Relaxed structures: Pnma Ni2Si(100) on P61 In2Se3(10-10)

5 cells of Ni2Si(100) on 1 of In2Se3(10-10), with [001] along [1-210]; the film is strained by +4.5% and +3.0% in the plane and −3.2% along its normal. The learned potential PET-MAD placed the film on the substrate, for up to three pairs of terminations. DFT then relaxed up to 6 Å on each side of the interface, with the rest of the substrate held and the rest of the film rigid, and the same atoms of each slab alone.

The interface (48 In, 100 Ni, 72 Se and 50 Si atoms), relaxed in r2SCAN+rVV10:
270
Lattice="7.2031 0 0 0 19.3163 0 0 0 50.4" pbc="T T F"
Se 5.067 2.857 7.327
Se 2.423 6.289 7.602
Se 4.628 10.372 7.588
Se 2.018 13.69 7.728
Se 2.478 18.684 7.735
Se 5.296 15.627 7.887
In 4.662 0.604 8.328
In 2.98 3.968 8.256
In 4.364 12.811 8.307
In 2.749 16.016 8.424
Se 5.8 6.843 9.502
Se 1.254 2.766 9.739
Se 1.232 9.594 9.685
In 1.194 6.951 9.764
In 5.759 9.678 9.766
In 6.253 16.294 10.143
In 1.425 19.25 10.136
Se 6.122 12.696 10.26
Se 5.993 19.046 10.293
Se 1.54 16.506 10.707
Se 5.126 3.634 11.697
In 4.76 6.54 11.869
Se 2.163 12.815 11.873
In 2.555 3.28 11.982
Se 2.17 6.09 12.025
In 2.267 10.158 11.987
Se 4.597 16.055 12.136
Se 2.922 0.422 12.211
Se 4.711 9.368 12.19
In 4.662 13.394 12.193
Se 6.079 18.993 13.962
In 6.081 3.753 14.105
Se 6.271 6.388 14.084
Se 0.728 10.049 14.071
Se 1.41 15.774 14.127
In 1.287 0.534 14.201
In 1.052 12.889 14.277
In 6.03 16.108 14.347
Se 1.401 3.168 14.354
Se 5.689 13.268 14.525
Se 2.241 6.829 15.785
Se 4.87 9.607 15.968
Se 4.669 2.896 16.074
In 4.794 6.973 16.144
In 2.225 9.669 16.169
In 4.978 0.011 16.309
In 2.409 16.631 16.335
Se 2.534 12.555 16.404
Se 2.333 19.265 16.51
Se 4.962 16.488 16.693
Se 1.514 3.61 17.953
In 1.173 6.45 18.131
Se 5.802 12.826 18.124
In 6.151 3.23 18.201
In 5.916 10.192 18.277
Se 6.476 0.391 18.407
Se 5.793 6.116 18.351
In 1.122 13.412 18.373
Se 0.932 16.046 18.395
Se 1.124 9.335 18.517
Se 2.478 18.993 20.2
In 2.48 3.753 20.343
Se 2.67 6.388 20.322
Se 4.329 10.049 20.309
In 4.889 0.534 20.439
Se 5.012 15.774 20.365
In 4.654 12.889 20.515
Se 5.002 3.168 20.592
In 2.428 16.108 20.585
Se 2.088 13.268 20.763
Se 5.843 6.829 22.023
Se 1.269 9.607 22.207
Se 1.067 2.896 22.312
In 1.193 6.973 22.382
In 5.827 9.669 22.407
In 1.377 0.011 22.547
Se 6.136 12.555 22.642
In 6.01 16.631 22.573
Se 5.934 19.265 22.748
Se 1.36 16.488 22.931
Se 5.115 3.61 24.191
In 2.55 3.23 24.439
In 4.775 6.45 24.369
Se 2.201 12.826 24.362
In 2.314 10.192 24.515
Se 2.874 0.391 24.645
Se 2.191 6.116 24.589
In 4.723 13.412 24.611
Se 4.534 16.046 24.633
Se 4.726 9.335 24.755
Se 6.059 19.031 26.408
Se 0.7 10.007 26.486
Se 1.395 15.87 26.528
In 6.074 3.677 26.61
Se 6.241 6.328 26.596
In 1.28 0.537 26.691
In 1.038 12.938 26.696
In 6.029 16.099 26.792
Se 1.423 3.174 26.852
Se 5.707 13.246 26.974
Se 2.163 6.922 28.338
Se 5.026 9.739 28.359
In 2.421 9.808 28.39
In 4.721 7.154 28.51
Se 2.692 12.678 28.624
In 4.933 0.004 28.747
Se 4.808 2.825 28.71
In 2.367 16.647 28.772
Se 2.284 19.279 29.047
Se 4.919 16.416 29.092
Se 5.936 13.064 30.366
Se 1.55 3.868 30.795
Se 1.343 9.914 30.799
In 1.343 12.913 30.836
In 1.753 6.75 30.938
Se 5.901 6.885 30.872
In 5.254 10.587 30.92
Se 1.259 15.777 30.959
Se 6.322 18.919 30.991
In 5.993 3.168 31.064
Ni 4.295 18.669 32.052
Ni 3.277 3.139 32.152
Ni 3.977 6.994 32.188
Ni 2.985 10.901 32.192
Ni 3.139 14.744 32.154
Ni 6.019 8.652 32.527
Ni 6.342 16.95 32.485
Ni 6.045 5.269 32.576
Ni 6.28 1.168 32.657
Ni 6.422 12.873 32.664
Ni 1.525 8.818 32.919
Ni 1.528 5.026 32.967
Si 4.077 12.834 33.096
Ni 1.648 16.606 33.166
Si 4.064 16.684 33.19
Ni 1.658 1.23 33.301
Si 3.982 1.234 33.267
Si 3.886 5.032 33.345
Si 3.848 8.975 33.312
Ni 1.726 12.809 33.359
Si 0.383 3.08 33.702
Si 0.313 6.971 33.711
Ni 5.22 10.831 33.717
Si 0.428 10.904 33.67
Si 0.384 14.694 33.715
Si 0.514 18.569 33.692
Ni 5.249 3.154 33.838
Ni 5.24 14.809 33.789
Ni 5.436 18.594 34.128
Ni 5.257 6.986 34.207
Ni 2.644 6.958 34.313
Ni 2.872 18.56 34.269
Ni 2.694 3.195 34.476
Ni 2.718 10.775 34.536
Ni 2.785 14.747 34.508
Ni 6.987 9.004 34.809
Ni 6.996 4.986 34.857
Ni 6.994 16.601 34.889
Ni 7.005 1.182 34.966
Ni 6.985 12.777 34.958
Ni 4.45 12.802 35.405
Ni 4.473 1.215 35.504
Ni 4.429 8.979 35.54
Ni 4.439 16.655 35.506
Si 2.129 1.186 35.619
Ni 4.436 5.019 35.56
Si 2.068 5.085 35.632
Si 2.058 8.881 35.613
Si 2.097 16.671 35.588
Si 2.121 12.788 35.672
Si 5.705 10.886 35.996
Si 5.714 14.716 36.023
Si 5.735 3.121 36.075
Ni 0.812 6.994 36.188
Ni 0.852 10.842 36.25
Ni 0.888 18.573 36.209
Ni 0.878 3.127 36.251
Si 5.669 7.006 36.308
Ni 0.876 14.725 36.254
Si 5.716 18.571 36.265
Ni 3.401 3.111 36.827
Ni 3.334 7.001 36.774
Ni 3.416 10.906 36.829
Ni 3.431 14.713 36.827
Ni 3.374 18.603 36.774
Ni 6.343 8.986 37.244
Ni 6.326 1.224 37.302
Ni 6.348 5.026 37.264
Ni 6.292 12.789 37.28
Ni 6.331 16.598 37.273
Ni 1.649 1.195 37.893
Ni 1.649 5.058 37.893
Ni 1.649 8.922 37.893
Ni 1.649 12.785 37.893
Ni 1.649 16.648 37.893
Si 4.004 1.209 38.011
Si 4.004 5.072 38.011
Si 4.004 8.935 38.011
Si 4.004 12.799 38.011
Si 4.004 16.662 38.011
Si 0.402 3.14 38.481
Si 0.402 7.003 38.481
Si 0.402 10.866 38.481
Si 0.402 14.729 38.481
Si 0.402 18.593 38.481
Ni 5.254 3.126 38.605
Ni 5.254 6.989 38.605
Ni 5.254 10.852 38.605
Ni 5.254 14.716 38.605
Ni 5.254 18.579 38.605
Ni 2.767 3.126 39.181
Ni 2.767 6.99 39.181
Ni 2.767 10.853 39.181
Ni 2.767 14.716 39.181
Ni 2.767 18.579 39.181
Ni 6.932 1.209 39.646
Ni 6.932 5.072 39.646
Ni 6.932 8.936 39.646
Ni 6.932 12.799 39.646
Ni 6.932 16.662 39.646
Si 2.124 1.201 40.338
Ni 4.474 1.201 40.288
Si 2.124 5.065 40.338
Ni 4.474 5.064 40.288
Si 2.124 8.928 40.338
Ni 4.474 8.927 40.288
Si 2.124 12.791 40.338
Ni 4.474 12.791 40.288
Si 2.124 16.654 40.338
Ni 4.474 16.654 40.288
Ni 0.869 3.136 40.833
Ni 0.869 7 40.833
Ni 0.869 10.863 40.833
Ni 0.869 14.726 40.833
Ni 0.869 18.59 40.833
Si 5.706 3.135 40.874
Si 5.706 6.999 40.874
Si 5.706 10.862 40.874
Si 5.706 14.725 40.874
Si 5.706 18.588 40.874
Ni 3.258 3.135 41.632
Ni 3.258 6.998 41.632
Ni 3.258 10.861 41.632
Ni 3.258 14.725 41.632
Ni 3.258 18.588 41.632
Ni 6.447 1.204 42.096
Ni 6.447 5.067 42.096
Ni 6.447 8.93 42.096
Ni 6.447 12.794 42.096
Ni 6.447 16.657 42.096
Ni 1.677 1.208 42.542
Ni 1.677 5.071 42.542
Ni 1.677 8.934 42.542
Ni 1.677 12.797 42.542
Ni 1.677 16.661 42.542
Si 4.071 1.202 42.669
Si 4.071 5.065 42.669
Si 4.071 8.929 42.669
Si 4.071 12.792 42.669
Si 4.071 16.655 42.669
Si 0.332 3.137 43.016
Si 0.332 7 43.016
Si 0.332 10.863 43.016
Si 0.332 14.726 43.016
Si 0.332 18.59 43.016
Ni 5.234 3.134 43.123
Ni 5.234 6.997 43.123
Ni 5.234 10.86 43.123
Ni 5.234 14.723 43.123
Ni 5.234 18.587 43.123

The strained slab of Pnma Ni2Si(100) alone (100 Ni and 50 Si atoms), relaxed in r2SCAN+rVV10:
150
Lattice="7.2031 0 0 0 19.3163 0 0 0 24" pbc="T T F"
Ni 3.02 3.126 6.569
Ni 3.022 6.989 6.569
Ni 3.02 10.853 6.569
Ni 3.02 14.716 6.569
Ni 3.02 18.579 6.569
Ni 6.411 1.196 6.957
Ni 6.411 5.06 6.957
Ni 6.411 8.923 6.958
Ni 6.411 12.787 6.958
Ni 6.411 16.65 6.957
Si 4.093 1.195 7.289
Si 4.093 5.057 7.289
Si 4.093 8.921 7.289
Si 4.094 12.785 7.288
Si 4.093 16.648 7.289
Si 0.458 3.125 7.512
Si 0.457 6.988 7.515
Si 0.458 10.852 7.513
Si 0.458 14.715 7.514
Si 0.458 18.578 7.512
Ni 1.728 1.193 7.61
Ni 1.728 5.056 7.61
Ni 1.728 8.919 7.61
Ni 1.728 12.783 7.61
Ni 1.728 16.646 7.61
Ni 5.257 3.126 8.019
Ni 5.256 6.99 8.02
Ni 5.257 10.853 8.02
Ni 5.257 14.717 8.019
Ni 5.257 18.58 8.019
Ni 2.754 3.121 8.829
Ni 2.754 6.984 8.829
Ni 2.755 10.846 8.829
Ni 2.754 14.71 8.829
Ni 2.754 18.573 8.829
Ni 7.028 1.179 9.234
Ni 7.029 5.038 9.234
Ni 7.029 8.905 9.234
Ni 7.029 12.763 9.234
Ni 7.028 16.626 9.234
Ni 4.426 1.192 9.662
Ni 4.426 5.056 9.662
Ni 4.426 8.919 9.662
Ni 4.426 12.783 9.661
Ni 4.426 16.646 9.662
Si 2.083 1.187 9.939
Si 2.083 5.05 9.939
Si 2.083 8.913 9.939
Si 2.084 12.776 9.939
Si 2.082 16.639 9.939
Si 5.725 3.119 10.246
Si 5.725 6.982 10.246
Si 5.726 10.845 10.246
Si 5.725 14.709 10.246
Si 5.725 18.572 10.245
Ni 0.846 3.114 10.574
Ni 0.845 6.977 10.573
Ni 0.847 10.839 10.574
Ni 0.846 14.702 10.574
Ni 0.845 18.566 10.573
Ni 3.444 3.127 11.108
Ni 3.443 6.991 11.107
Ni 3.444 10.854 11.107
Ni 3.444 14.717 11.107
Ni 3.443 18.581 11.108
Ni 6.249 1.183 11.554
Ni 6.249 5.047 11.554
Ni 6.249 8.91 11.554
Ni 6.249 12.774 11.554
Ni 6.249 16.638 11.554
Ni 1.627 1.181 12.181
Ni 1.627 5.044 12.181
Ni 1.627 8.907 12.181
Ni 1.627 12.77 12.181
Ni 1.627 16.634 12.181
Si 3.981 1.194 12.299
Si 3.981 5.057 12.299
Si 3.981 8.921 12.299
Si 3.981 12.784 12.299
Si 3.981 16.647 12.299
Si 0.379 3.125 12.769
Si 0.379 6.988 12.769
Si 0.379 10.851 12.769
Si 0.379 14.715 12.769
Si 0.379 18.578 12.769
Ni 5.231 3.111 12.893
Ni 5.231 6.974 12.893
Ni 5.231 10.838 12.893
Ni 5.231 14.701 12.893
Ni 5.231 18.564 12.893
Ni 2.744 3.112 13.469
Ni 2.744 6.975 13.469
Ni 2.744 10.838 13.469
Ni 2.744 14.701 13.469
Ni 2.744 18.565 13.469
Ni 6.909 1.194 13.934
Ni 6.909 5.058 13.934
Ni 6.909 8.921 13.934
Ni 6.909 12.784 13.934
Ni 6.909 16.648 13.934
Si 2.102 1.187 14.626
Ni 4.452 1.186 14.576
Si 2.102 5.05 14.626
Ni 4.452 5.049 14.576
Si 2.102 8.913 14.626
Ni 4.452 8.913 14.576
Si 2.102 12.776 14.626
Ni 4.452 12.776 14.576
Si 2.102 16.64 14.626
Ni 4.452 16.639 14.576
Ni 0.847 3.122 15.121
Ni 0.847 6.985 15.121
Ni 0.847 10.848 15.121
Ni 0.847 14.711 15.121
Ni 0.847 18.575 15.121
Si 5.684 3.121 15.162
Si 5.684 6.984 15.162
Si 5.684 10.847 15.162
Si 5.684 14.71 15.162
Si 5.684 18.574 15.162
Ni 3.235 3.12 15.92
Ni 3.235 6.983 15.92
Ni 3.235 10.847 15.92
Ni 3.235 14.71 15.92
Ni 3.235 18.573 15.92
Ni 6.425 1.189 16.384
Ni 6.425 5.052 16.384
Ni 6.425 8.916 16.384
Ni 6.425 12.779 16.384
Ni 6.425 16.642 16.384
Ni 1.654 1.193 16.83
Ni 1.654 5.056 16.83
Ni 1.654 8.919 16.83
Ni 1.654 12.783 16.83
Ni 1.654 16.646 16.83
Si 4.048 1.187 16.957
Si 4.048 5.051 16.957
Si 4.048 8.914 16.957
Si 4.048 12.777 16.957
Si 4.048 16.64 16.957
Si 0.309 3.122 17.304
Si 0.309 6.985 17.304
Si 0.309 10.848 17.304
Si 0.309 14.712 17.304
Si 0.309 18.575 17.304
Ni 5.211 3.119 17.411
Ni 5.211 6.982 17.411
Ni 5.211 10.845 17.411
Ni 5.211 14.709 17.411
Ni 5.211 18.572 17.411

The interface (48 In, 100 Ni, 72 Se and 50 Si atoms), relaxed in r2SCAN+rVV10:
270
Lattice="7.2031 0 0 0 19.3163 0 0 0 50.4" pbc="T T F"
Se 1.992 7.139 6.889
Se 1.872 12.246 7.041
Se 4.863 9.611 7.212
In 4.394 7.189 7.763
In 2.194 9.88 7.761
Se 1.607 3.582 8.988
Se 5.685 5.518 9.048
Se 6.052 0.214 9.149
Se 1.3 16.096 9.145
In 0.967 6.34 9.223
Se 5.806 12.927 9.212
In 1.224 13.556 9.205
In 6.468 2.644 9.545
In 5.927 10.398 9.509
Se 0.909 9.1 9.871
Se 2.375 19.102 11.18
Se 2.63 6.308 11.297
In 4.848 0.385 11.425
In 2.626 3.654 11.404
Se 4.257 10.029 11.386
Se 4.916 15.878 11.389
In 2.253 16.042 11.505
In 4.637 13.115 11.569
Se 2.059 13.185 11.676
Se 5.124 3.087 11.754
Se 5.843 6.829 13.023
Se 1.269 9.607 13.207
Se 1.067 2.896 13.312
In 1.193 6.973 13.382
In 5.827 9.669 13.407
In 1.377 0.011 13.547
Se 6.136 12.555 13.643
In 6.01 16.631 13.573
Se 5.934 19.265 13.748
Se 1.36 16.488 13.931
Se 5.115 3.61 15.191
In 2.55 3.23 15.439
In 4.775 6.45 15.369
Se 2.201 12.826 15.362
In 2.314 10.192 15.516
Se 2.874 0.391 15.645
Se 2.191 6.116 15.59
In 4.723 13.412 15.611
Se 4.534 16.046 15.633
Se 4.726 9.335 15.755
Se 6.079 18.993 17.438
Se 0.728 10.049 17.548
In 6.081 3.753 17.582
Se 6.271 6.388 17.56
Se 1.41 15.774 17.603
In 1.287 0.534 17.677
Se 1.401 3.168 17.831
In 1.052 12.889 17.753
In 6.03 16.108 17.823
Se 5.689 13.268 18.001
Se 2.241 6.829 19.262
Se 4.87 9.607 19.445
Se 4.669 2.896 19.55
In 4.794 6.973 19.62
In 2.225 9.669 19.645
In 4.978 0.011 19.785
In 2.409 16.631 19.811
Se 2.534 12.555 19.881
Se 2.333 19.265 19.986
Se 4.962 16.488 20.169
Se 1.514 3.61 21.429
In 1.173 6.45 21.607
Se 5.802 12.826 21.6
In 6.151 3.23 21.677
Se 5.793 6.116 21.828
In 5.916 10.192 21.754
In 1.122 13.412 21.849
Se 6.476 0.391 21.883
Se 0.932 16.046 21.871
Se 1.124 9.335 21.993
Se 2.478 18.993 23.676
In 2.48 3.753 23.82
Se 2.67 6.388 23.798
Se 4.329 10.049 23.786
Se 5.012 15.774 23.841
In 4.889 0.534 23.915
In 4.654 12.889 23.991
Se 5.002 3.168 24.069
In 2.428 16.108 24.061
Se 2.088 13.268 24.239
Se 5.843 6.829 25.499
Se 1.269 9.607 25.683
Se 1.067 2.896 25.788
In 1.193 6.973 25.858
In 5.827 9.669 25.883
In 1.377 0.011 26.023
In 6.01 16.631 26.049
Se 6.136 12.555 26.119
Se 5.934 19.265 26.224
Se 1.36 16.488 26.407
In 4.673 6.599 27.778
Se 2.974 0.664 28.04
In 2.497 3.415 28.01
Se 2.272 12.252 28.005
Se 4.595 15.722 28.037
Se 2.06 6.335 28.168
Se 4.949 9.161 28.331
In 2.267 9.604 28.302
In 4.769 13.005 28.314
Se 5.088 4.099 28.384
In 6.732 16.456 29.348
Se 6.498 19.009 29.258
Se 1.575 15.02 30.007
In 1.592 0.716 30.276
Se 1.065 3.368 30.333
Se 5.763 11.939 30.523
In 1.178 12.348 30.471
In 5.677 4.234 31.038
Se 2.424 9.306 31.149
Se 6.343 7.51 31.439
Se 3.343 17.956 31.369
Se 4.197 2.041 31.468
Se 5.746 15.234 31.477
In 5.995 18.94 31.785
In 3.171 15.252 32.058
Ni 1.207 7.675 32.435
Ni 0.672 15.103 32.393
Ni 1.841 3.681 32.543
Ni 2.068 11.231 32.504
Ni 1.692 19.03 32.606
Ni 5.818 13.131 32.761
Ni 5.902 5.786 32.97
Ni 5.906 9.207 32.999
Ni 5.763 1.719 33.186
Ni 5.912 16.79 33.178
Si 0.882 1.738 33.524
Ni 3.336 9.375 33.532
Si 0.934 13.058 33.528
Si 0.998 5.581 33.597
Ni 3.241 1.816 33.657
Ni 3.315 5.594 33.68
Si 0.952 9.501 33.726
Si 4.548 11.308 33.697
Ni 3.294 13.25 33.687
Si 0.937 17.084 33.682
Ni 3.34 17.323 33.692
Si 4.569 7.514 34.043
Si 4.556 3.733 34.097
Ni 6.898 3.713 34.217
Ni 6.832 11.293 34.247
Ni 6.876 19.005 34.256
Si 4.49 19.248 34.341
Ni 6.921 7.472 34.438
Si 4.524 15.22 34.429
Ni 6.798 14.916 34.473
Ni 2.102 15.253 34.709
Ni 2.213 7.537 34.796
Ni 2.165 3.709 34.888
Ni 2.207 11.325 34.885
Ni 2.158 19.175 34.944
Ni 5.197 5.624 35.336
Ni 5.134 9.53 35.301
Ni 5.168 13.123 35.276
Ni 5.094 17.273 35.428
Ni 5.078 1.86 35.464
Ni 0.446 1.704 35.822
Ni 0.527 5.552 35.915
Ni 0.524 13.198 35.907
Ni 0.447 17.138 35.912
Si 2.866 5.627 36.038
Ni 0.503 9.427 35.959
Si 2.876 9.433 36.031
Si 2.843 13.284 36.04
Si 2.776 17.165 36.048
Si 2.781 1.779 36.076
Si 6.424 3.659 36.462
Si 6.416 11.339 36.489
Si 6.388 19.112 36.497
Si 6.453 7.495 36.588
Si 6.41 15.222 36.613
Ni 4.052 3.728 36.699
Ni 4.103 7.541 36.653
Ni 4.07 11.373 36.703
Ni 4.01 15.22 36.679
Ni 4.003 19.146 36.715
Ni 1.506 3.606 37.235
Ni 1.577 7.488 37.218
Ni 1.546 11.346 37.243
Ni 1.525 15.211 37.201
Ni 1.477 19.099 37.257
Ni 5.859 1.721 37.729
Ni 5.835 5.561 37.71
Ni 5.819 9.44 37.698
Ni 5.826 13.28 37.685
Ni 5.831 17.184 37.73
Ni 3.29 1.72 38.321
Ni 3.29 5.584 38.321
Ni 3.29 9.447 38.321
Ni 3.29 13.31 38.321
Ni 3.29 17.173 38.321
Si 0.935 1.707 38.438
Si 0.935 5.57 38.438
Si 0.935 9.433 38.438
Si 0.935 13.297 38.438
Si 0.935 17.16 38.438
Si 4.538 3.639 38.908
Si 4.538 7.502 38.908
Si 4.538 11.366 38.908
Si 4.538 15.229 38.908
Si 4.538 19.092 38.908
Ni 6.889 3.653 39.033
Ni 6.889 7.516 39.033
Ni 6.889 11.379 39.033
Ni 6.889 15.243 39.033
Ni 6.889 19.106 39.033
Ni 2.172 3.652 39.609
Ni 2.172 7.516 39.609
Ni 2.172 11.379 39.609
Ni 2.172 15.242 39.609
Ni 2.172 19.105 39.609
Ni 5.211 1.706 40.074
Ni 5.211 5.57 40.074
Ni 5.211 9.433 40.074
Ni 5.211 13.296 40.074
Ni 5.211 17.16 40.074
Ni 0.465 1.715 40.715
Ni 0.465 5.578 40.715
Ni 0.465 9.441 40.715
Ni 0.465 13.304 40.715
Ni 0.465 17.168 40.715
Si 2.815 1.714 40.766
Si 2.815 5.577 40.766
Si 2.815 9.441 40.766
Si 2.815 13.304 40.766
Si 2.815 17.167 40.766
Ni 4.07 3.642 41.261
Si 6.436 3.643 41.301
Ni 4.07 7.506 41.261
Si 6.436 7.507 41.301
Ni 4.07 11.369 41.261
Si 6.436 11.37 41.301
Ni 4.07 15.232 41.261
Si 6.436 15.233 41.301
Ni 4.07 19.095 41.261
Si 6.436 19.096 41.301
Ni 1.682 3.644 42.06
Ni 1.682 7.507 42.06
Ni 1.682 11.37 42.06
Ni 1.682 15.234 42.06
Ni 1.682 19.097 42.06
Ni 5.695 1.712 42.524
Ni 5.695 5.575 42.524
Ni 5.695 9.438 42.524
Ni 5.695 13.302 42.524
Ni 5.695 17.165 42.524
Ni 3.262 1.708 42.97
Ni 3.262 5.571 42.97
Ni 3.262 9.434 42.97
Ni 3.262 13.298 42.97
Ni 3.262 17.161 42.97
Si 0.868 1.714 43.097
Si 0.868 5.577 43.097
Si 0.868 9.44 43.097
Si 0.868 13.303 43.097
Si 0.868 17.167 43.097
Si 4.608 3.642 43.443
Si 4.608 7.505 43.443
Si 4.608 11.369 43.443
Si 4.608 15.232 43.443
Si 4.608 19.095 43.443
Ni 6.909 3.645 43.551
Ni 6.909 7.508 43.551
Ni 6.909 11.372 43.551
Ni 6.909 15.235 43.551
Ni 6.909 19.098 43.551
